Relaxed point defects in TbSbNi (F-43m)

Each is one defect in a periodic cell, named by the atoms that it adds and removes. Nearby atoms may have rearranged, and its site needn't be the most stable one. Unless it was free, the lattice is the bulk crystal's, which may come from another functional.

One interstitial H atom (HNi4Sb4Tb4), relaxed in r2SCAN with the lattice free:
13
Lattice="0.134 0.1356 -6.3856 6.3856 0.1357 -0.1342 -0.1326 -6.3856 0.1327" pbc="T T T"
Sb 3.055 -0.18 -6.182
Ni 4.863 -1.468 -4.894
Ni 1.634 -4.759 -4.761
Sb 3.286 -3.088 -3.276
Sb 0.148 0.048 -3.275
Tb 0.117 -3.121 -3.244
Tb 3.333 0.097 -3.106
Ni 4.988 -4.501 -1.863
Ni 1.634 -1.604 -1.604
H 4.097 -5.392 -0.972
Tb 6.23 0.097 -0.208
Tb 3.199 -3.392 -0.075
Sb 0.015 -3.224 -0.027
